Relaxed structures from a DFT study of Ti on Cu's site at the top of the slip by 1/2[1-10] on (110) in Cu (Fm-3m)

They can include metastable forms and reference structures, such as a clean host or a free molecule. Learned potentials proposed many of the starting structures, and made any amorphous part.

A guest at one site (Cu135Ti), relaxed in r2SCAN with the slip held:
136
Lattice="5.0568 -7.1514 0 5.0568 7.1514 0 0 -1.7878 21.5596" pbc="T T T"
Cu 3.793 -5.364 0.714
Cu 6.32 -5.364 0.714
Cu 1.264 -1.788 0.711
Cu 3.792 -1.788 0.71
Cu 6.321 -1.788 0.71
Cu 8.85 -1.788 0.711
Cu 3.792 1.789 0.708
Cu 6.321 1.789 0.708
Cu 5.057 -7.152 1.967
Cu 2.529 -3.576 1.972
Cu 5.057 -3.576 1.971
Cu 7.585 -3.576 1.972
Cu 2.528 0 1.968
Cu 5.057 0 1.972
Cu 7.586 0 1.968
Cu 5.057 3.577 1.969
Cu 3.791 -5.364 3.236
Cu 6.323 -5.364 3.236
Cu 1.267 -1.788 3.233
Cu 3.794 -1.785 3.233
Cu 6.32 -1.785 3.233
Cu 8.847 -1.788 3.233
Cu 3.795 1.786 3.231
Cu 6.319 1.786 3.231
Cu 5.057 -7.152 4.479
Cu 2.528 -3.575 4.491
Cu 5.057 -3.576 4.487
Cu 7.586 -3.575 4.491
Cu 2.531 0 4.491
Cu 5.057 -0.001 4.498
Cu 7.582 0 4.491
Cu 5.057 3.577 4.486
Cu 3.797 -5.371 5.752
Cu 6.316 -5.371 5.752
Cu 1.26 -1.78 5.751
Cu 3.793 -1.793 5.759
Cu 6.321 -1.793 5.759
Cu 8.853 -1.78 5.751
Cu 3.794 1.793 5.757
Cu 6.32 1.793 5.757
Cu 5.057 -7.15 7.025
Cu 2.528 -3.576 6.993
Cu 5.057 -3.59 6.996
Cu 7.585 -3.576 6.993
Cu 2.531 0 6.994
Cu 5.057 -0.001 7.005
Cu 7.583 0 6.994
Cu 5.057 3.59 6.994
Cu 3.77 -5.364 8.305
Cu 6.344 -5.364 8.305
Cu 1.284 -1.786 8.302
Cu 3.809 -1.815 8.307
Cu 6.305 -1.815 8.307
Cu 8.83 -1.786 8.302
Cu 3.809 1.813 8.306
Cu 6.304 1.813 8.306
Cu 2.612 -0.001 9.435
Cu 7.501 -0.001 9.435
Cu 2.527 -3.575 9.483
Cu 5.057 -3.619 9.467
Cu 7.586 -3.575 9.483
Cu 5.057 -0.001 9.462
Cu 5.057 3.619 9.463
Ti 5.057 -7.15 9.656
Cu 5.057 -1.797 10.942
Cu 5.057 1.799 10.938
Cu 2.454 -1.764 10.955
Cu 7.659 -1.764 10.955
Cu 2.455 1.765 10.954
Cu 7.659 1.765 10.954
Cu 5.057 -5.254 11.113
Cu 5.057 5.251 11.113
Cu 3.786 0.001 12.103
Cu 6.328 0.001 12.103
Cu 3.767 -3.513 12.163
Cu 6.347 -3.513 12.163
Cu 1.238 -0.001 12.185
Cu 8.876 -0.001 12.185
Cu 3.765 3.513 12.163
Cu 6.349 3.513 12.163
Cu 2.514 -1.776 13.448
Cu 5.057 -1.766 13.433
Cu 7.6 -1.776 13.448
Cu 2.512 1.775 13.447
Cu 5.057 1.767 13.429
Cu 7.601 1.775 13.447
Cu 5.057 -5.341 13.507
Cu 5.057 5.342 13.507
Cu 3.792 -3.559 14.701
Cu 6.321 -3.559 14.701
Cu 1.26 0 14.729
Cu 3.787 0 14.681
Cu 6.326 0 14.681
Cu 8.853 0 14.729
Cu 3.791 3.559 14.701
Cu 6.322 3.559 14.701
Cu 5.057 -5.354 15.986
Cu 2.525 -1.787 15.963
Cu 5.057 -1.777 15.961
Cu 7.589 -1.787 15.963
Cu 2.524 1.787 15.962
Cu 5.057 1.776 15.957
Cu 7.59 1.787 15.962
Cu 5.057 5.355 15.984
Cu 3.792 -3.568 17.225
Cu 6.322 -3.568 17.225
Cu 1.263 0 17.24
Cu 3.788 0 17.218
Cu 6.326 0 17.218
Cu 8.851 0 17.24
Cu 3.792 3.569 17.224
Cu 6.322 3.569 17.224
Cu 5.057 -5.36 18.492
Cu 2.525 -1.788 18.485
Cu 5.057 -1.784 18.485
Cu 7.588 -1.788 18.485
Cu 2.526 1.788 18.486
Cu 5.057 1.785 18.482
Cu 7.588 1.788 18.486
Cu 5.057 5.36 18.49
Cu 3.793 -3.573 19.748
Cu 6.321 -3.573 19.748
Cu 3.793 0 19.744
Cu 6.321 0 19.744
Cu 3.792 3.573 19.749
Cu 6.321 3.573 19.749
Cu 1.263 0 19.756
Cu 8.85 0 19.756
Cu 5.057 -5.362 21.01
Cu 2.528 -1.788 21.007
Cu 5.057 -1.787 21.011
Cu 7.586 -1.788 21.007
Cu 2.527 1.788 21.008
Cu 5.057 1.787 21.007
Cu 7.586 1.788 21.008
Cu 5.057 5.362 21.007

A guest at one site (Cu135Ti), relaxed in r2SCAN with the slip held:
136
Lattice="5.0568 -7.1514 0 5.0568 7.1514 0 0 -1.7878 21.5596" pbc="T T T"
Cu 3.793 -5.363 0.707
Cu 6.321 -5.363 0.699
Cu 1.264 -1.788 0.708
Cu 3.792 -1.789 0.708
Cu 6.321 -1.787 0.708
Cu 8.85 -1.789 0.708
Cu 3.792 1.788 0.707
Cu 6.321 1.788 0.712
Cu 5.055 -7.151 1.971
Cu 2.527 -3.579 1.971
Cu 5.055 -3.575 1.972
Cu 7.587 -3.575 1.972
Cu 2.531 0 1.971
Cu 5.057 0.002 1.974
Cu 7.585 0.002 1.974
Cu 5.058 3.573 1.971
Cu 3.793 -5.363 3.24
Cu 6.321 -5.363 3.211
Cu 1.264 -1.788 3.231
Cu 3.792 -1.787 3.23
Cu 6.321 -1.788 3.232
Cu 8.85 -1.787 3.23
Cu 3.792 1.788 3.24
Cu 6.321 1.787 3.239
Cu 5.062 -7.145 4.49
Cu 2.528 -3.576 4.493
Cu 5.062 -3.582 4.491
Cu 7.58 -3.582 4.491
Cu 2.523 0.007 4.49
Cu 5.056 0 4.496
Cu 7.586 0 4.496
Cu 5.058 3.575 4.493
Cu 3.792 -1.788 5.734
Cu 8.85 -1.788 5.734
Cu 3.793 -5.363 5.775
Cu 6.321 -5.362 5.755
Cu 1.264 -1.785 5.758
Cu 6.321 -1.79 5.76
Cu 3.792 1.788 5.775
Cu 6.321 1.787 5.763
Cu 5.04 -7.159 7.007
Cu 2.52 -3.568 7.004
Cu 5.038 -3.567 7.01
Cu 7.604 -3.567 7.01
Cu 2.545 -0.008 7.007
Cu 5.065 -0.008 7.008
Cu 7.577 -0.008 7.008
Cu 5.065 3.583 7.004
Cu 3.756 -5.363 8.348
Cu 3.793 -1.788 8.281
Cu 6.321 -1.829 8.32
Cu 8.849 -1.788 8.281
Cu 1.264 -1.749 8.316
Cu 3.829 1.788 8.348
Cu 6.321 1.788 8.307
Ti 6.321 -5.361 8.4
Cu 4.973 -7.206 9.517
Cu 2.495 -3.554 9.467
Cu 4.973 -3.522 9.524
Cu 7.669 -3.522 9.524
Cu 2.612 -0.055 9.517
Cu 5.089 -0.02 9.471
Cu 7.553 -0.02 9.471
Cu 5.09 3.597 9.467
Cu 5.07 -5.366 10.963
Cu 2.529 -1.82 11.02
Cu 5.058 -1.754 11.022
Cu 7.584 -1.754 11.022
Cu 2.515 1.785 10.963
Cu 5.045 1.789 10.958
Cu 7.597 1.789 10.958
Cu 5.056 5.331 11.02
Cu 3.803 -3.586 12.148
Cu 6.321 -3.574 12.13
Cu 1.264 -0.003 12.132
Cu 3.783 0.01 12.149
Cu 8.859 0.01 12.149
Cu 3.782 3.565 12.148
Cu 6.321 0.027 12.154
Cu 6.321 3.551 12.15
Cu 5.061 -5.363 13.45
Cu 2.524 1.788 13.45
Cu 5.051 1.788 13.445
Cu 7.591 1.788 13.445
Cu 2.525 -1.791 13.461
Cu 5.061 -1.785 13.462
Cu 7.581 -1.785 13.462
Cu 5.06 5.36 13.461
Cu 3.795 -3.577 14.694
Cu 6.321 -3.578 14.692
Cu 1.264 0.002 14.689
Cu 3.79 0.002 14.694
Cu 6.321 0.007 14.703
Cu 8.852 0.002 14.694
Cu 3.79 3.574 14.694
Cu 6.321 3.569 14.698
Cu 5.057 -5.364 15.965
Cu 2.528 -1.788 15.964
Cu 5.056 -1.787 15.965
Cu 7.586 -1.787 15.965
Cu 2.529 1.787 15.965
Cu 5.055 1.788 15.962
Cu 7.587 1.788 15.962
Cu 5.057 5.363 15.964
Cu 3.793 -3.575 17.22
Cu 6.321 -3.576 17.215
Cu 1.264 0 17.214
Cu 3.792 0 17.219
Cu 6.321 0 17.225
Cu 8.85 0 17.219
Cu 3.792 3.576 17.22
Cu 6.321 3.575 17.22
Cu 5.058 -5.363 18.485
Cu 2.528 -1.788 18.484
Cu 5.057 -1.788 18.485
Cu 7.585 -1.788 18.485
Cu 2.528 1.788 18.485
Cu 5.058 1.788 18.483
Cu 7.584 1.788 18.483
Cu 5.057 5.363 18.484
Cu 3.793 -3.576 19.744
Cu 6.321 -3.576 19.743
Cu 1.264 0 19.736
Cu 3.792 0 19.743
Cu 8.85 0 19.743
Cu 3.793 3.575 19.744
Cu 6.321 3.576 19.744
Cu 6.321 -0.001 19.751
Cu 5.058 -5.364 21.009
Cu 2.528 -1.787 21.008
Cu 5.056 -1.789 21.008
Cu 7.586 -1.789 21.008
Cu 2.527 1.788 21.009
Cu 5.057 1.789 21.007
Cu 7.585 1.789 21.007
Cu 5.058 5.364 21.008

A guest at one site (Cu135Ti), relaxed in r2SCAN with the slip held:
136
Lattice="5.0568 -7.1514 0 5.0568 7.1514 0 0 -1.7878 21.5596" pbc="T T T"
Cu 3.79 -5.362 0.706
Cu 6.323 -5.362 0.706
Cu 1.267 -1.79 0.704
Cu 3.792 -1.783 0.71
Cu 6.321 -1.783 0.71
Cu 8.847 -1.79 0.704
Cu 3.794 1.783 0.707
Cu 6.32 1.783 0.707
Cu 5.057 -7.151 1.936
Cu 2.528 -3.575 1.967
Cu 5.057 -3.573 1.965
Cu 7.585 -3.575 1.967
Cu 2.527 0 1.974
Cu 5.057 -0.001 1.98
Cu 7.586 0 1.974
Cu 5.057 3.573 1.965
Cu 3.798 -5.367 3.223
Cu 6.315 -5.367 3.223
Cu 1.259 -1.784 3.222
Cu 3.791 -1.787 3.24
Cu 6.323 -1.787 3.24
Cu 8.855 -1.784 3.222
Cu 3.792 1.786 3.236
Cu 6.322 1.786 3.236
Cu 5.057 -7.149 4.465
Cu 2.528 -3.577 4.474
Cu 5.057 -3.572 4.491
Cu 7.585 -3.577 4.474
Cu 2.524 0.001 4.503
Cu 5.057 -0.001 4.505
Cu 7.59 0.001 4.503
Cu 5.057 3.571 4.487
Cu 1.286 -1.815 5.748
Cu 8.827 -1.815 5.748
Cu 3.769 -5.335 5.754
Cu 6.345 -5.335 5.754
Cu 3.801 -1.801 5.772
Cu 6.312 -1.801 5.772
Cu 3.801 1.799 5.767
Cu 6.312 1.799 5.767
Ti 5.057 -7.151 7.04
Cu 2.528 -3.576 7.03
Cu 5.057 -3.596 7.02
Cu 7.585 -3.576 7.03
Cu 2.564 0 7.013
Cu 5.057 0 7.017
Cu 7.549 0 7.013
Cu 5.057 3.596 7.016
Cu 3.796 -1.795 8.332
Cu 6.317 -1.795 8.332
Cu 3.796 1.796 8.328
Cu 6.317 1.796 8.328
Cu 3.777 -5.339 8.361
Cu 6.336 -5.339 8.361
Cu 1.281 -1.813 8.353
Cu 8.832 -1.813 8.353
Cu 2.527 -3.575 9.53
Cu 5.057 -3.562 9.493
Cu 7.587 -3.575 9.53
Cu 2.526 -0.001 9.478
Cu 5.057 0 9.483
Cu 7.588 -0.001 9.478
Cu 5.057 3.565 9.488
Cu 5.057 -7.155 9.555
Cu 5.057 -5.345 10.988
Cu 2.531 -1.772 10.992
Cu 5.057 -1.782 10.983
Cu 7.583 -1.772 10.992
Cu 2.53 1.772 10.991
Cu 5.057 1.784 10.98
Cu 7.583 1.772 10.991
Cu 5.057 5.342 10.99
Cu 3.791 -3.572 12.138
Cu 6.322 -3.572 12.138
Cu 1.256 0 12.148
Cu 3.795 0 12.143
Cu 6.318 0 12.143
Cu 8.857 0 12.148
Cu 3.79 3.571 12.139
Cu 6.324 3.571 12.139
Cu 5.057 -5.361 13.448
Cu 2.526 -1.787 13.448
Cu 7.587 -1.787 13.448
Cu 2.526 1.786 13.448
Cu 5.057 1.787 13.447
Cu 7.588 1.786 13.448
Cu 5.057 5.362 13.446
Cu 5.057 -1.787 13.451
Cu 3.792 -3.575 14.692
Cu 6.322 -3.575 14.692
Cu 1.265 0 14.699
Cu 3.791 0 14.691
Cu 6.323 0 14.691
Cu 8.848 0 14.699
Cu 3.792 3.575 14.691
Cu 6.321 3.575 14.691
Cu 5.057 -5.363 15.955
Cu 2.528 -1.788 15.959
Cu 5.057 -1.788 15.96
Cu 7.586 -1.788 15.959
Cu 2.528 1.789 15.96
Cu 5.057 1.788 15.956
Cu 7.586 1.789 15.96
Cu 5.057 5.363 15.952
Cu 3.793 -3.575 17.218
Cu 6.32 -3.575 17.218
Cu 1.263 0.001 17.221
Cu 3.793 0 17.216
Cu 6.321 0 17.216
Cu 8.85 0.001 17.221
Cu 3.793 3.574 17.217
Cu 6.321 3.574 17.217
Cu 5.057 -5.362 18.478
Cu 2.527 -1.788 18.478
Cu 5.057 -1.788 18.484
Cu 7.586 -1.788 18.478
Cu 2.528 1.788 18.48
Cu 5.057 1.787 18.478
Cu 7.586 1.788 18.48
Cu 5.057 5.363 18.47
Cu 3.791 -3.576 19.744
Cu 6.322 -3.576 19.744
Cu 1.263 0 19.744
Cu 3.792 0 19.741
Cu 6.322 0 19.741
Cu 8.851 0 19.744
Cu 3.794 3.575 19.742
Cu 6.32 3.575 19.742
Cu 5.057 -5.361 21.003
Cu 2.527 -1.787 21.002
Cu 5.057 -1.788 21.007
Cu 7.586 -1.787 21.002
Cu 2.528 1.787 21.004
Cu 5.057 1.786 21.003
Cu 7.585 1.787 21.004
Cu 5.057 5.363 20.991

A guest at one site (Cu135Ti), relaxed in r2SCAN with the slip held:
136
Lattice="5.0568 -7.1514 0 5.0568 7.1514 0 0 -1.7878 21.5596" pbc="T T T"
Cu 3.756 -5.364 0.715
Ti 6.321 -5.363 0.716
Cu 1.264 -1.771 0.713
Cu 3.793 -1.788 0.715
Cu 6.321 -1.805 0.715
Cu 8.849 -1.788 0.715
Cu 3.829 1.788 0.715
Cu 6.321 1.788 0.715
Cu 5.033 -7.18 1.999
Cu 2.52 -3.566 1.981
Cu 5.034 -3.548 2.003
Cu 7.607 -3.548 2.003
Cu 2.552 -0.028 1.999
Cu 5.065 -0.009 1.985
Cu 7.577 -0.009 1.985
Cu 5.065 3.585 1.981
Cu 3.796 -5.364 3.246
Cu 3.789 1.787 3.246
Cu 6.321 1.789 3.245
Cu 6.321 -5.365 3.288
Cu 1.264 -1.793 3.258
Cu 3.793 -1.787 3.278
Cu 6.321 -1.783 3.26
Cu 8.849 -1.787 3.278
Cu 5.063 -7.149 4.525
Cu 2.53 -3.576 4.51
Cu 5.062 -3.579 4.525
Cu 7.58 -3.579 4.525
Cu 2.523 0.003 4.525
Cu 5.056 0.001 4.513
Cu 7.586 0.001 4.513
Cu 5.055 3.575 4.51
Cu 3.794 -5.364 5.779
Cu 6.321 -5.363 5.819
Cu 1.264 -1.791 5.789
Cu 3.793 -1.788 5.787
Cu 6.321 -1.784 5.789
Cu 8.849 -1.788 5.787
Cu 3.791 1.787 5.779
Cu 6.321 1.789 5.773
Cu 5.055 -7.153 7.029
Cu 2.529 -3.58 7.025
Cu 5.054 -3.574 7.03
Cu 7.588 -3.574 7.03
Cu 2.531 -0.002 7.029
Cu 5.058 0.005 7.028
Cu 7.584 0.005 7.028
Cu 5.056 3.571 7.025
Cu 3.793 -5.364 8.339
Cu 1.264 -1.789 8.339
Cu 3.793 -1.787 8.336
Cu 6.321 -1.787 8.338
Cu 8.849 -1.787 8.336
Cu 3.792 1.787 8.339
Cu 6.321 1.788 8.334
Cu 6.321 -5.364 8.352
Cu 5.057 -7.152 9.489
Cu 2.53 -3.575 9.487
Cu 5.057 -3.575 9.489
Cu 7.585 -3.575 9.489
Cu 2.528 0 9.489
Cu 5.056 -0.001 9.49
Cu 7.586 -0.001 9.49
Cu 5.055 3.577 9.487
Cu 5.057 -5.363 10.978
Cu 2.528 -1.789 10.976
Cu 5.059 -1.788 10.977
Cu 7.583 -1.788 10.977
Cu 2.528 1.789 10.978
Cu 5.058 1.788 10.972
Cu 7.584 1.788 10.972
Cu 5.057 5.362 10.976
Cu 3.793 -3.576 12.127
Cu 6.321 -3.576 12.127
Cu 1.264 0 12.117
Cu 3.792 0 12.125
Cu 6.321 0 12.134
Cu 8.85 0 12.125
Cu 3.792 3.576 12.127
Cu 6.321 3.575 12.127
Cu 5.058 -5.364 13.438
Cu 2.528 -1.788 13.437
Cu 5.056 -1.788 13.438
Cu 7.586 -1.788 13.438
Cu 2.527 1.788 13.438
Cu 5.056 1.789 13.435
Cu 7.586 1.789 13.435
Cu 5.058 5.363 13.437
Cu 3.792 -3.577 14.679
Cu 6.321 -3.574 14.678
Cu 1.264 0 14.667
Cu 3.792 0.001 14.677
Cu 6.321 0 14.683
Cu 8.85 0.001 14.677
Cu 3.793 3.575 14.679
Cu 6.321 3.574 14.679
Cu 5.055 -5.362 15.947
Cu 2.531 -1.789 15.946
Cu 2.53 1.79 15.947
Cu 5.058 1.784 15.948
Cu 7.584 1.784 15.948
Cu 5.054 5.362 15.946
Cu 5.057 -1.784 15.951
Cu 7.585 -1.784 15.951
Cu 3.793 -3.575 17.203
Cu 6.321 -3.573 17.202
Cu 1.264 0 17.173
Cu 3.791 0.001 17.211
Cu 6.321 -0.001 17.217
Cu 8.85 0.001 17.211
Cu 3.792 3.576 17.203
Cu 6.321 3.572 17.202
Cu 5.062 -5.366 18.462
Cu 2.523 -1.785 18.461
Cu 5.055 -1.787 18.476
Cu 7.587 -1.787 18.476
Cu 2.523 1.785 18.462
Cu 5.056 1.787 18.473
Cu 7.586 1.787 18.473
Cu 5.062 5.366 18.461
Cu 3.792 -3.576 19.712
Cu 6.321 -3.571 19.732
Cu 1.264 0.002 19.702
Cu 3.788 0 19.744
Cu 6.321 -0.001 19.745
Cu 8.854 0 19.744
Cu 3.793 3.575 19.712
Cu 6.321 3.571 19.73
Cu 5.033 -5.335 20.991
Cu 2.551 -1.815 20.987
Cu 5.065 -1.797 21.008
Cu 7.577 -1.797 21.008
Cu 2.552 1.816 20.991
Cu 5.065 1.796 21.004
Cu 7.577 1.796 21.004
Cu 5.035 5.336 20.987

A guest at one site (Cu135Ti), relaxed in r2SCAN with the slip held:
136
Lattice="5.0568 -7.1514 0 5.0568 7.1514 0 0 -1.7878 21.5596" pbc="T T T"
Cu 3.769 -5.392 0.735
Cu 1.256 -1.778 0.717
Cu 3.77 -1.761 0.739
Cu 6.343 -1.761 0.739
Cu 8.858 -1.778 0.717
Cu 1.288 1.76 0.735
Cu 3.801 1.78 0.721
Cu 6.313 1.78 0.721
Cu 5.057 -7.156 1.992
Cu 2.533 -3.576 1.981
Cu 5.057 -3.578 2.023
Cu 7.58 -3.576 1.981
Cu 2.529 0.001 2.012
Cu 5.057 0.005 1.995
Cu 7.585 0.001 2.012
Cu 5.057 3.577 1.98
Cu 1.266 -1.789 3.25
Cu 8.848 -1.789 3.25
Cu 3.798 -5.361 3.265
Cu 6.315 -5.361 3.265
Cu 3.798 -1.791 3.266
Cu 6.316 -1.791 3.266
Cu 3.792 1.789 3.253
Cu 6.321 1.789 3.253
Cu 5.057 -7.154 4.519
Cu 2.53 -3.576 4.511
Cu 5.057 -3.576 4.548
Cu 7.584 -3.576 4.511
Cu 2.529 0 4.517
Cu 5.057 0.003 4.519
Cu 7.585 0 4.517
Cu 5.057 3.577 4.505
Cu 3.791 -5.365 5.783
Cu 6.323 -5.365 5.783
Cu 1.264 -1.792 5.779
Cu 3.79 -1.786 5.785
Cu 6.323 -1.786 5.785
Cu 8.849 -1.792 5.779
Cu 3.794 1.792 5.782
Cu 6.32 1.792 5.782
Cu 5.057 -7.154 7.027
Cu 2.53 -3.576 7.029
Cu 5.057 -3.575 7.039
Cu 7.584 -3.576 7.029
Cu 2.528 0.001 7.026
Cu 5.057 0.002 7.028
Cu 7.585 0.001 7.026
Cu 5.057 3.575 7.023
Cu 3.794 -5.363 8.333
Cu 6.319 -5.363 8.333
Cu 1.265 -1.789 8.333
Cu 3.794 -1.787 8.334
Cu 6.32 -1.787 8.334
Cu 8.848 -1.789 8.333
Cu 3.791 1.788 8.335
Cu 6.322 1.788 8.335
Cu 5.057 -7.155 9.487
Cu 2.529 -3.575 9.49
Cu 5.057 -3.573 9.497
Cu 7.584 -3.575 9.49
Cu 2.527 -0.001 9.487
Cu 5.057 0.003 9.49
Cu 7.587 -0.001 9.487
Cu 5.057 3.574 9.483
Cu 5.057 -5.366 10.963
Cu 2.53 -1.787 10.973
Cu 5.057 -1.784 10.973
Cu 7.583 -1.787 10.973
Cu 2.527 1.787 10.97
Cu 5.057 1.79 10.977
Cu 7.586 1.787 10.97
Cu 5.057 5.36 10.971
Cu 3.794 -3.576 12.127
Cu 6.319 -3.576 12.127
Cu 1.263 -0.001 12.126
Cu 3.792 0.001 12.127
Cu 6.322 0.001 12.127
Cu 8.851 -0.001 12.126
Cu 3.791 3.576 12.125
Cu 6.322 3.576 12.125
Cu 5.057 -5.364 13.421
Cu 2.529 -1.788 13.434
Cu 5.057 -1.785 13.433
Cu 7.585 -1.788 13.434
Cu 2.527 1.788 13.431
Cu 5.057 1.788 13.438
Cu 7.586 1.788 13.431
Cu 5.057 5.361 13.433
Cu 3.791 -3.574 14.677
Cu 6.323 -3.574 14.677
Cu 1.266 -0.002 14.675
Cu 3.792 0.004 14.681
Cu 6.321 0.004 14.681
Cu 8.847 -0.002 14.675
Cu 3.794 3.571 14.679
Cu 6.32 3.571 14.679
Cu 5.057 -5.364 15.912
Cu 2.528 -1.787 15.943
Cu 5.057 -1.785 15.941
Cu 7.585 -1.787 15.943
Cu 2.527 1.788 15.949
Cu 7.586 1.788 15.949
Cu 5.057 5.36 15.941
Cu 5.057 1.787 15.956
Cu 3.798 -3.578 17.196
Cu 6.315 -3.578 17.196
Cu 1.259 0.003 17.195
Cu 3.791 0.001 17.211
Cu 6.323 0.001 17.211
Cu 8.855 0.003 17.195
Cu 3.792 3.574 17.207
Cu 6.321 3.574 17.207
Cu 5.057 -5.361 18.437
Cu 2.528 -1.789 18.448
Cu 7.586 -1.789 18.448
Cu 5.057 -1.783 18.468
Cu 2.523 1.788 18.479
Cu 5.057 1.787 18.48
Cu 7.59 1.788 18.479
Cu 5.057 5.358 18.465
Cu 3.769 -3.547 19.725
Cu 6.344 -3.547 19.725
Cu 1.286 -0.027 19.721
Cu 3.801 -0.009 19.743
Cu 6.313 -0.009 19.743
Cu 8.827 -0.027 19.721
Cu 3.801 3.584 19.739
Cu 6.313 3.584 19.739
Ti 5.057 -5.364 21.01
Cu 2.528 -1.788 21.01
Cu 5.057 -1.805 21.012
Cu 7.585 -1.788 21.01
Cu 2.565 1.788 21.01
Cu 5.057 1.788 21.01
Cu 7.549 1.788 21.01
Cu 5.057 5.381 21.008
